Relaxed surfaces of Ag2GaZn (Pmm2)

Miller indices refer to the conventional cell with roughly a = 2.9 Å, b = 4.5 Å, c = 4.9 Å. A slab's termination, or an adsorbate's site, needn't be the most stable one. Unless it was free, the lattice is the bulk crystal's, which may come from another functional.

A (001) slab (6 Ag, 3 Ga and 3 Zn atoms), relaxed in r2SCAN+rVV10 with the first 4 atoms held:
12
Lattice="2.8693 0 0 0 4.4655 0 0 0 27.5448" pbc="T T F"
Ag 0 2.233 12.169
Ga 1.435 0 12.955
Zn 1.435 2.233 14.641
Ag 0 0 15.376
Ag 0 2.233 7.437
Ga 1.435 0 7.829
Zn 1.435 2.233 9.778
Ag 0 0 10.338
Ag 0 2.233 17.165
Ga 1.435 0 17.884
Zn 1.435 2.233 19.778
Ag 0 0 20.228

A (001) slab (6 Ag, 3 Ga and 3 Zn atoms), relaxed in r2SCAN+rVV10 with the first 4 atoms held:
12
Lattice="2.8693 0 0 0 4.4655 0 0 0 27.6206" pbc="T T F"
Zn 1.435 2.233 12.169
Ag 0 0 12.904
Ag 0 2.233 14.665
Ga 1.435 0 15.452
Zn 1.435 2.233 7.371
Ag 0 0 7.788
Ag 0 2.233 9.791
Ga 1.435 0 10.424
Zn 1.435 2.233 17.211
Ag 0 0 17.788
Ag 0 2.233 19.747
Ga 1.435 0 20.266

A (101) slab (12 Ag, 6 Ga and 6 Zn atoms), relaxed in r2SCAN+rVV10 with the first 8 atoms held:
24
Lattice="4.4655 0 0 0 5.7377 0 0 0 27.7046" pbc="T T F"
Ag 0 2.811 12.169
Ga 0 5.735 12.201
Zn 2.233 1.457 13.044
Ag 2.233 4.336 13.05
Ag 0 1.376 14.654
Ga 0 4.3 14.686
Zn 2.233 0.022 15.529
Ag 2.233 2.901 15.535
Ga 0 2.842 7.183
Ag 0 5.637 7.281
Zn 2.233 4.285 7.944
Ag 2.233 1.488 7.974
Ga 0 1.409 9.677
Ag 0 4.224 9.736
Zn 2.233 2.877 10.494
Ag 2.233 0.044 10.553
Ag 0 5.638 17.165
Ga 0 2.812 17.302
Ag 2.233 1.43 17.892
Zn 2.233 4.332 17.988
Ag 0 4.226 19.744
Ga 0 1.432 20.105
Zn 2.233 2.87 20.258
Ag 2.233 0.032 20.351

A (010) slab (8 Ag, 4 Ga and 4 Zn atoms), relaxed in r2SCAN+rVV10 with the first 8 atoms held:
16
Lattice="2.8693 0 0 0 4.9688 0 0 0 30.0293" pbc="T T F"
Ag 0 0.066 11.666
Ga 1.435 2.487 11.666
Zn 1.435 0.801 13.898
Ag 0 3.274 13.898
Ag 0 0.066 16.131
Ga 1.435 2.487 16.131
Zn 1.435 0.801 18.364
Ag 0 3.274 18.364
Ag 0 0.01 7.128
Ga 1.435 2.451 7.069
Zn 1.435 0.836 9.38
Ag 0 3.275 9.435
Ag 0 0.044 20.599
Ga 1.435 2.469 20.667
Ag 0 3.324 22.929
Zn 1.435 0.849 22.96

A (102) slab (14 Ag, 7 Ga and 7 Zn atoms), relaxed in r2SCAN+rVV10 with the first 10 atoms held:
28
Lattice="4.4655 0 0 0 7.5907 0 0 0 26.9434" pbc="T T F"
Ag 2.233 2.193 11.301
Ag 0 6.462 11.847
Zn 2.233 4.896 12.231
Ga 0 1.623 12.835
Ag 2.233 0.024 13.179
Ag 0 4.292 13.725
Zn 2.233 2.727 14.109
Ga 0 7.045 14.713
Ag 2.233 5.445 15.057
Ag 0 2.123 15.604
Ga 0 0.655 7.336
Ag 2.233 6.811 7.678
Ag 0 3.235 8.188
Zn 2.233 1.813 8.381
Ga 0 5.951 8.894
Ag 2.233 4.446 9.416
Ag 0 1.026 10.087
Zn 2.233 7.088 10.383
Ga 0 3.797 10.964
Zn 2.233 0.537 15.995
Ga 0 4.82 16.542
Ag 2.233 3.283 16.78
Ag 0 7.558 17.533
Zn 2.233 6.051 17.973
Ag 2.233 1.14 18.698
Ga 0 2.446 19.151
Ag 0 5.176 19.178
Zn 2.233 3.806 19.438
